Relaxed structures: Pnma Pt2Ge3(100) on Fm-3m Cu(111)

4 cells of Pt2Ge3(100) on 15 of Cu(111), with [021] along [3-41]; the film is strained by +1.7% and −4.5% in the plane and +1.7% along its normal. The learned potential PET-MAD placed the film on the substrate, for up to three pairs of terminations. DFT then relaxed up to 6 Å on each side of the interface, with the rest of the substrate held and the rest of the film rigid, and the same atoms of each slab alone.

The interface (90 Cu, 48 Ge and 32 Pt atoms), relaxed in r2SCAN+rVV10:
170
Lattice="-2.5239 8.7432 0 -8.8338 -2.1858 0 0 0 40.96" pbc="T T F"
Cu -7.571 -1.462 6.729
Cu -8.833 0.724 6.729
Cu -6.309 0.724 6.729
Cu -3.785 0.724 6.729
Cu -1.261 0.724 6.729
Cu -10.095 2.909 6.729
Cu -7.571 2.909 6.729
Cu -5.047 2.909 6.729
Cu -2.523 2.909 6.729
Cu -8.833 5.095 6.729
Cu -6.309 5.095 6.729
Cu -3.785 5.095 6.729
Cu -7.571 7.281 6.729
Cu -5.047 7.281 6.729
Cu -2.523 7.281 6.729
Cu -8.834 -0.734 8.756
Cu -6.31 -0.734 8.756
Cu -3.786 -0.734 8.756
Cu -7.572 1.452 8.756
Cu -5.048 1.452 8.756
Cu -2.524 1.452 8.756
Cu -8.834 3.638 8.756
Cu -6.31 3.638 8.756
Cu -3.786 3.638 8.756
Cu -1.262 3.638 8.756
Cu -10.096 5.823 8.756
Cu -7.572 5.824 8.756
Cu -5.048 5.824 8.756
Cu -2.524 5.824 8.756
Cu -3.786 8.009 8.756
Cu -8.829 -2.184 10.789
Cu -7.567 0.002 10.789
Cu -5.043 0.002 10.789
Cu -2.519 0.002 10.789
Cu -8.829 2.188 10.789
Cu -6.305 2.188 10.789
Cu -3.781 2.188 10.789
Cu -1.257 2.188 10.789
Cu -10.091 4.374 10.789
Cu -7.567 4.374 10.789
Cu -5.043 4.374 10.789
Cu -2.519 4.374 10.789
Cu -8.829 6.559 10.789
Cu -6.305 6.559 10.789
Cu -3.781 6.559 10.789
Cu -7.55 -1.458 12.82
Cu -6.32 0.744 12.826
Cu -1.239 0.721 12.826
Cu -7.569 2.911 12.85
Cu -5.029 2.909 12.814
Cu -2.49 2.905 12.823
Cu -8.81 5.087 12.819
Cu -6.291 5.099 12.834
Cu -3.777 5.113 12.844
Cu -5.063 7.293 12.849
Cu -2.531 7.278 12.835
Cu -8.823 0.739 12.856
Cu -3.781 0.721 12.859
Cu -10.106 2.924 12.866
Cu -7.559 7.3 12.851
Cu -3.7 3.623 14.798
Cu -10.059 5.773 14.802
Cu -8.782 -0.737 14.857
Cu -6.285 -0.665 14.856
Cu -5.08 1.438 14.863
Cu -2.469 1.415 14.864
Cu -8.826 3.623 14.91
Cu -6.27 3.62 14.852
Cu -1.224 3.663 14.922
Cu -7.53 5.831 14.852
Cu -5.044 5.865 14.904
Cu -3.822 7.992 14.876
Cu -3.776 -0.722 15.022
Cu -7.578 1.484 14.963
Cu -2.534 5.849 14.986
Cu -3.812 2.109 16.727
Cu -4.858 4.349 16.725
Cu -11.311 6.421 16.723
Cu -8.838 6.648 16.716
Cu -7.515 4.348 16.836
Cu -1.188 2.178 16.867
Cu -7.515 0.028 16.999
Cu -6.289 2.18 17.042
Cu -2.439 4.384 17.017
Cu -4.989 -0.037 17.121
Cu -10.03 4.337 17.051
Cu -6.3 6.491 17.131
Cu -3.802 6.558 17.105
Cu -2.473 0.007 17.21
Cu -8.794 2.171 17.171
Pt -8.864 -1.204 18.873
Pt -2.796 2.606 18.874
Pt -5.914 4.194 18.877
Pt -8.508 5.647 18.874
Ge -4.017 0.507 19.429
Ge -3.8 7.64 19.424
Ge -6.945 2.035 19.465
Ge -9.843 3.662 19.474
Ge -7.001 -1.461 20.341
Ge -3.984 4.082 20.327
Ge -1.044 2.426 20.468
Ge -6.729 5.77 20.468
Pt -5.861 0.564 21.221
Pt -2.825 6.089 21.221
Pt -8.722 2.247 21.263
Pt -5.565 7.757 21.273
Ge -4.734 2.638 22.225
Ge -10.414 5.911 22.228
Ge -1.887 1.008 22.282
Ge -7.567 4.286 22.258
Ge -7.756 0.619 22.932
Ge -1.807 4.475 22.916
Ge -4.948 -1.012 22.961
Ge -4.636 6.089 22.962
Pt -8.905 -1.355 24.017
Pt -2.947 2.494 24.014
Pt -5.764 4.105 24.02
Pt -8.624 5.757 24.022
Pt -2.744 -0.478 24.229
Pt -5.584 1.161 24.229
Pt -8.423 2.8 24.229
Pt -2.429 6.625 24.229
Ge -6.72 -0.804 25.283
Ge -9.559 0.836 25.283
Ge -3.565 4.661 25.283
Ge -6.404 6.3 25.283
Ge -3.797 0.97 26.009
Ge -6.637 2.609 26.009
Ge -9.476 4.249 26.009
Ge -3.482 8.074 26.009
Pt -8.614 -0.798 26.953
Pt -2.619 3.027 26.953
Pt -5.459 4.667 26.953
Pt -8.298 6.306 26.953
Ge -4.622 -0.44 27.925
Ge -7.461 1.2 27.925
Ge -1.467 5.025 27.925
Ge -4.306 6.664 27.925
Ge -1.629 1.475 28.633
Ge -4.468 3.114 28.633
Ge -7.308 4.753 28.633
Ge -10.147 6.393 28.633
Pt -2.78 -0.525 29.583
Pt -5.619 1.114 29.583
Pt -8.459 2.753 29.583
Pt -2.464 6.578 29.583
Ge -6.811 -0.946 30.551
Ge -9.651 0.694 30.551
Ge -3.657 4.519 30.551
Ge -6.496 6.158 30.551
Ge -3.733 1.108 31.323
Ge -6.572 2.747 31.323
Ge -9.412 4.386 31.323
Ge -3.417 8.212 31.323
Pt -8.601 -0.769 32.355
Pt -2.607 3.056 32.355
Pt -5.446 4.696 32.355
Pt -8.286 6.335 32.355
Pt -5.948 0.551 32.47
Pt -8.787 2.19 32.47
Pt -2.793 6.016 32.47
Pt -5.632 7.655 32.47
Ge -1.939 0.939 33.695
Ge -4.779 2.578 33.695
Ge -7.618 4.217 33.695
Ge -10.457 5.857 33.695
Ge -4.907 -0.925 34.286
Ge -7.746 0.714 34.286
Ge -1.752 4.539 34.286
Ge -4.591 6.179 34.286

The strained slab of Pnma Pt2Ge3(100) alone (48 Ge and 32 Pt atoms), relaxed in r2SCAN+rVV10:
80
Lattice="-2.5239 8.7432 0 -8.8338 -2.1858 0 0 0 28.8" pbc="T T F"
Pt -2.926 2.527 6.684
Pt -8.581 5.793 6.683
Pt -8.931 -1.351 6.771
Pt -5.776 4.111 6.769
Ge -4.07 0.515 7.249
Ge -9.748 3.795 7.25
Ge -6.917 2.14 7.498
Ge -3.762 7.605 7.502
Ge -1.053 2.516 8.149
Ge -7 -1.335 8.152
Ge -3.852 4.137 8.163
Ge -6.721 5.793 8.159
Pt -5.761 0.585 9.115
Pt -8.843 2.363 9.114
Pt -2.603 6.051 9.118
Pt -5.687 7.831 9.117
Ge -1.87 1.069 10.042
Ge -4.692 2.695 10.046
Ge -7.549 4.345 10.044
Ge -10.369 5.976 10.043
Ge -7.757 0.685 10.726
Ge -4.601 6.151 10.728
Ge -4.949 -1.007 10.867
Ge -1.792 4.457 10.867
Pt -8.91 -1.31 11.824
Pt -5.755 4.154 11.826
Pt -2.928 2.49 11.853
Pt -8.608 5.769 11.853
Pt -2.734 -0.452 12.06
Pt -5.574 1.188 12.06
Pt -8.413 2.827 12.06
Pt -2.419 6.652 12.06
Ge -6.709 -0.777 13.113
Ge -9.549 0.862 13.113
Ge -3.554 4.687 13.113
Ge -6.394 6.327 13.113
Ge -3.787 0.996 13.84
Ge -6.626 2.636 13.84
Ge -9.466 4.275 13.84
Ge -3.471 8.1 13.84
Pt -8.603 -0.772 14.783
Pt -2.609 3.054 14.783
Pt -5.448 4.693 14.783
Pt -8.288 6.332 14.783
Ge -4.612 -0.413 15.755
Ge -7.451 1.226 15.755
Ge -10.29 2.865 15.755
Ge -4.296 6.691 15.755
Ge -1.618 1.501 16.463
Ge -4.458 3.14 16.463
Ge -7.297 4.78 16.463
Ge -10.136 6.419 16.463
Pt -2.769 -0.499 17.413
Pt -5.609 1.14 17.413
Pt -8.448 2.78 17.413
Pt -2.454 6.605 17.413
Ge -6.801 -0.919 18.382
Ge -9.641 0.72 18.382
Ge -3.646 4.545 18.382
Ge -6.486 6.184 18.382
Ge -3.723 1.134 19.153
Ge -6.562 2.773 19.153
Ge -9.401 4.413 19.153
Ge -3.407 8.238 19.153
Pt -8.591 -0.742 20.185
Pt -2.597 3.083 20.185
Pt -5.436 4.722 20.185
Pt -8.275 6.362 20.185
Pt -5.937 0.577 20.3
Pt -8.777 2.217 20.3
Pt -2.782 6.042 20.3
Pt -5.622 7.681 20.3
Ge -1.929 0.965 21.525
Ge -4.768 2.604 21.525
Ge -7.608 4.244 21.525
Ge -10.447 5.883 21.525
Ge -4.896 -0.899 22.116
Ge -7.736 0.74 22.116
Ge -1.741 4.566 22.116
Ge -4.581 6.205 22.116

The interface (90 Cu, 48 Ge and 32 Pt atoms), relaxed in r2SCAN+rVV10:
170
Lattice="-2.5239 8.7432 0 -8.8338 -2.1858 0 0 0 40.96" pbc="T T F"
Cu -7.571 -1.462 6.77
Cu -8.833 0.724 6.77
Cu -6.309 0.724 6.77
Cu -3.785 0.724 6.77
Cu -1.261 0.724 6.77
Cu -10.095 2.909 6.77
Cu -7.571 2.909 6.77
Cu -5.047 2.909 6.77
Cu -2.523 2.909 6.77
Cu -8.833 5.095 6.77
Cu -6.309 5.095 6.77
Cu -3.785 5.095 6.77
Cu -7.571 7.281 6.77
Cu -5.047 7.281 6.77
Cu -2.523 7.281 6.77
Cu -8.834 -0.734 8.797
Cu -6.31 -0.734 8.797
Cu -3.786 -0.734 8.797
Cu -7.572 1.452 8.797
Cu -5.048 1.452 8.797
Cu -2.524 1.452 8.797
Cu -8.834 3.638 8.797
Cu -6.31 3.638 8.797
Cu -3.786 3.638 8.797
Cu -1.262 3.638 8.797
Cu -10.096 5.823 8.797
Cu -7.572 5.824 8.797
Cu -5.048 5.824 8.797
Cu -2.524 5.824 8.797
Cu -3.786 8.009 8.797
Cu -8.829 -2.184 10.83
Cu -7.567 0.002 10.83
Cu -5.043 0.002 10.83
Cu -2.519 0.002 10.83
Cu -8.829 2.188 10.83
Cu -6.305 2.188 10.83
Cu -3.781 2.188 10.83
Cu -1.257 2.188 10.83
Cu -10.091 4.374 10.83
Cu -7.567 4.374 10.83
Cu -5.043 4.374 10.83
Cu -2.519 4.374 10.83
Cu -8.829 6.559 10.83
Cu -6.305 6.559 10.83
Cu -3.781 6.559 10.83
Cu -7.55 -1.464 12.867
Cu -8.812 0.726 12.878
Cu -6.303 0.743 12.885
Cu -3.791 0.736 12.883
Cu -1.26 0.723 12.877
Cu -10.086 2.925 12.873
Cu -7.572 2.923 12.904
Cu -5.05 2.909 12.884
Cu -2.515 2.914 12.864
Cu -8.839 5.09 12.877
Cu -6.294 5.095 12.871
Cu -3.768 5.096 12.868
Cu -7.558 7.29 12.864
Cu -5.041 7.295 12.892
Cu -2.529 7.295 12.885
Cu -8.791 -0.772 14.888
Cu -6.279 -0.702 14.896
Cu -3.781 -0.711 14.929
Cu -2.535 1.458 14.905
Cu -3.786 3.614 14.906
Cu -1.235 3.66 14.874
Cu -10.11 5.814 14.938
Cu -7.572 5.807 14.861
Cu -4.995 5.821 14.899
Cu -2.51 5.851 14.914
Cu -7.571 1.469 14.969
Cu -5.054 1.459 14.978
Cu -8.826 3.637 14.983
Cu -6.296 3.648 14.951
Cu -3.796 8.037 14.985
Cu -1.253 2.174 16.789
Cu -2.499 4.372 16.845
Cu -8.814 6.549 16.826
Cu -6.295 6.563 16.821
Cu -7.565 -0.015 16.956
Cu -6.306 2.196 17.008
Cu -10.081 4.364 17.047
Cu -7.573 4.374 17.034
Cu -5.023 4.39 16.997
Cu -3.76 6.58 17.021
Cu -5.039 0.007 17.097
Cu -2.537 0.003 17.06
Cu -8.824 2.195 17.116
Cu -3.771 2.175 17.055
Cu -2.525 8.728 17.126
Ge -6.598 -1.337 18.93
Ge -9.353 0.3 18.917
Ge -3.484 4.023 18.939
Ge -6.279 5.624 18.928
Ge -3.58 0.557 19.298
Ge -9.238 3.818 19.32
Ge -3.262 7.667 19.306
Ge -6.413 2.19 19.381
Pt -8.418 -1.254 20.627
Pt -2.389 2.544 20.609
Pt -8.096 5.84 20.611
Pt -5.251 4.205 20.667
Pt -2.577 5.589 20.737
Pt -5.394 7.21 20.735
Pt -5.7 0.111 20.765
Pt -8.561 1.768 20.776
Ge -1.78 0.379 21.81
Ge -4.592 2.031 21.811
Ge -7.458 3.682 21.826
Ge -10.294 5.31 21.798
Ge -7.512 0.273 22.558
Ge -1.54 4.115 22.554
Ge -4.356 5.754 22.564
Ge -7.187 7.374 22.555
Pt -8.706 -1.783 23.506
Pt -2.706 2.044 23.508
Pt -5.546 3.685 23.515
Pt -8.398 5.331 23.51
Ge -3.864 0.051 24.463
Ge -6.704 1.69 24.463
Ge -9.543 3.329 24.463
Ge -3.549 7.155 24.463
Ge -0.868 1.964 25.171
Ge -3.708 3.603 25.171
Ge -6.547 5.243 25.171
Ge -9.387 6.882 25.171
Pt -5.7 0.133 26.142
Pt -8.539 1.772 26.142
Pt -2.545 5.597 26.142
Pt -5.385 7.237 26.142
Ge -1.665 0.537 27.088
Ge -4.504 2.177 27.088
Ge -7.344 3.816 27.088
Ge -10.183 5.455 27.088
Ge -7.589 0.13 27.812
Ge -1.595 3.956 27.812
Ge -4.434 5.595 27.812
Ge -7.274 7.234 27.812
Pt -8.719 -1.837 28.867
Pt -2.725 1.988 28.867
Pt -5.564 3.628 28.867
Pt -8.404 5.267 28.867
Pt -5.391 0.665 29.095
Pt -8.23 2.305 29.095
Pt -2.236 6.13 29.095
Pt -5.075 7.769 29.095
Ge -6.526 -1.313 30.14
Ge -9.365 0.327 30.14
Ge -3.371 4.152 30.14
Ge -6.21 5.791 30.14
Ge -3.598 0.487 30.875
Ge -6.437 2.126 30.875
Ge -9.276 3.765 30.875
Ge -3.282 7.59 30.875
Pt -8.409 -1.29 31.824
Pt -2.414 2.535 31.824
Pt -5.254 4.175 31.824
Pt -8.093 5.814 31.824
Ge -4.413 -0.933 32.768
Ge -7.252 0.706 32.768
Ge -10.092 2.346 32.768
Ge -4.097 6.171 32.768
Ge -1.359 1.088 33.618
Ge -4.198 2.728 33.618
Ge -7.038 4.367 33.618
Ge -9.877 6.006 33.618
Pt -5.353 0.715 34.203
Pt -8.192 2.354 34.203
Pt -2.198 6.179 34.203
Pt -5.037 7.819 34.203

The strained slab of Pnma Pt2Ge3(100) alone (48 Ge and 32 Pt atoms), relaxed in r2SCAN+rVV10:
80
Lattice="-2.5239 8.7432 0 -8.8338 -2.1858 0 0 0 28.8" pbc="T T F"
Ge -6.618 -1.421 6.682
Ge -9.461 0.212 6.686
Ge -3.465 4.038 6.682
Ge -6.309 5.67 6.685
Ge -3.585 0.561 7.388
Ge -6.42 2.201 7.378
Ge -9.257 3.837 7.386
Ge -3.266 7.661 7.394
Pt -8.376 -1.197 8.496
Pt -2.388 2.633 8.497
Pt -5.219 4.271 8.499
Pt -8.067 5.913 8.498
Pt -5.436 7.186 8.649
Pt -5.753 0.084 8.653
Pt -8.587 1.719 8.651
Pt -2.592 5.545 8.652
Ge -1.767 0.425 9.683
Ge -4.609 2.062 9.685
Ge -7.444 3.702 9.68
Ge -10.285 5.338 9.687
Ge -7.547 0.251 10.465
Ge -1.549 4.075 10.464
Ge -4.39 5.717 10.464
Ge -7.231 7.356 10.464
Pt -8.725 -1.789 11.416
Pt -2.73 2.036 11.416
Pt -5.57 3.676 11.417
Pt -8.408 5.314 11.416
Ge -3.878 0.051 12.356
Ge -6.717 1.69 12.356
Ge -9.557 3.329 12.356
Ge -3.562 7.154 12.356
Ge -0.882 1.964 13.064
Ge -3.722 3.603 13.064
Ge -6.561 5.242 13.064
Ge -9.401 6.882 13.064
Pt -5.714 0.133 14.035
Pt -8.553 1.772 14.035
Pt -2.559 5.597 14.035
Pt -5.398 7.236 14.035
Ge -1.679 0.537 14.981
Ge -4.518 2.176 14.981
Ge -7.358 3.816 14.981
Ge -10.197 5.455 14.981
Ge -7.603 0.13 15.706
Ge -1.609 3.955 15.706
Ge -4.448 5.595 15.706
Ge -7.288 7.234 15.706
Pt -8.733 -1.837 16.76
Pt -2.739 1.988 16.76
Pt -5.578 3.627 16.76
Pt -8.418 5.267 16.76
Pt -5.405 0.665 16.988
Pt -8.244 2.304 16.988
Pt -2.25 6.13 16.988
Pt -5.089 7.769 16.988
Ge -6.54 -1.313 18.033
Ge -9.379 0.326 18.033
Ge -3.385 4.151 18.033
Ge -6.224 5.791 18.033
Ge -3.611 0.486 18.768
Ge -6.451 2.126 18.768
Ge -9.29 3.765 18.768
Ge -3.296 7.59 18.768
Pt -8.422 -1.29 19.717
Pt -2.428 2.535 19.717
Pt -5.268 4.174 19.717
Pt -8.107 5.814 19.717
Ge -4.427 -0.933 20.661
Ge -7.266 0.706 20.661
Ge -10.106 2.345 20.661
Ge -4.111 6.171 20.661
Ge -1.373 1.088 21.511
Ge -4.212 2.727 21.511
Ge -7.052 4.367 21.511
Ge -9.891 6.006 21.511
Pt -5.367 0.715 22.096
Pt -8.206 2.354 22.096
Pt -2.212 6.179 22.096
Pt -5.051 7.818 22.096
